Relaxed structures: Fm-3m CoSi2(110) on Pm-3m TmTl(110)

1 cell of CoSi2(110) on 1 of TmTl(110), with [1-10] along [001]; the film is strained by −1.2% and −1.2% in the plane and +1.0% along its normal. The learned potential PET-MAD placed the film on the substrate, for up to three pairs of terminations. DFT then relaxed up to 6 Å on each side of the interface, with the rest of the substrate held and the rest of the film rigid, and the same atoms of each slab alone.

The interface (7 Co, 14 Si, 5 Tl and 5 Tm atoms), relaxed in r2SCAN+rVV10:
31
Lattice="3.7073 0 0 0 5.243 0 0 0 38.4" pbc="T T F"
Tm 3.699 0.01 7.049
Tl 1.846 2.63 6.95
Tl 1.852 0.009 9.756
Tm 3.704 2.627 9.775
Tm 0 0 12.454
Tl 1.854 2.622 12.454
Tl 1.835 0.152 15.12
Tm 3.684 2.762 15.101
Tl 1.822 2.92 17.517
Tm 3.673 0.302 18.078
Co 3.671 2.932 19.752
Si 1.817 1.582 20.024
Si 1.817 4.28 20.023
Si 3.669 1.659 21.837
Si 3.669 4.211 21.836
Co 1.815 0.312 21.875
Co 3.668 2.936 23.713
Si 1.814 1.617 23.762
Si 1.814 4.255 23.763
Co 1.814 0.314 25.639
Si 3.667 1.641 25.638
Si 3.668 4.23 25.639
Si 1.814 1.617 27.502
Co 3.666 2.937 27.549
Si 1.814 4.259 27.504
Co 1.813 0.317 29.371
Si 3.668 1.652 29.444
Si 3.668 4.226 29.442
Si 1.811 4.262 31.248
Si 1.81 1.615 31.251
Co 3.663 2.94 31.312

The slab of Pm-3m TmTl(110) alone (5 Tl and 5 Tm atoms), relaxed in r2SCAN+rVV10:
10
Lattice="3.7073 0 0 0 5.243 0 0 0 25.6" pbc="T T F"
Tl 1.846 2.63 7.299
Tm 3.699 0.01 7.398
Tl 1.852 0.009 10.105
Tm 3.704 2.627 10.125
Tm 0 0 12.803
Tl 1.854 2.622 12.803
Tm 0 2.617 15.452
Tl 1.852 5.238 15.453
Tm 3.698 5.204 18.137
Tl 1.845 2.577 18.26

The strained slab of Fm-3m CoSi2(110) alone (7 Co and 14 Si atoms), relaxed in r2SCAN+rVV10:
21
Lattice="3.7073 0 0 0 5.243 0 0 0 25.6" pbc="T T F"
Co 3.648 2.973 7.063
Si 1.795 1.642 7.189
Si 1.795 4.305 7.189
Co 1.795 0.352 9.031
Si 3.649 1.693 8.994
Si 3.649 4.253 8.995
Si 1.795 1.651 10.919
Co 3.649 2.973 10.892
Si 1.796 4.294 10.919
Co 1.796 0.351 12.8
Si 3.649 1.677 12.8
Si 3.65 4.267 12.8
Si 1.796 1.653 14.663
Co 3.647 2.973 14.711
Si 1.796 4.295 14.665
Co 1.795 0.354 16.532
Si 3.65 1.689 16.605
Si 3.65 4.263 16.604
Si 1.792 1.652 18.412
Si 1.793 4.299 18.41
Co 3.644 2.977 18.473
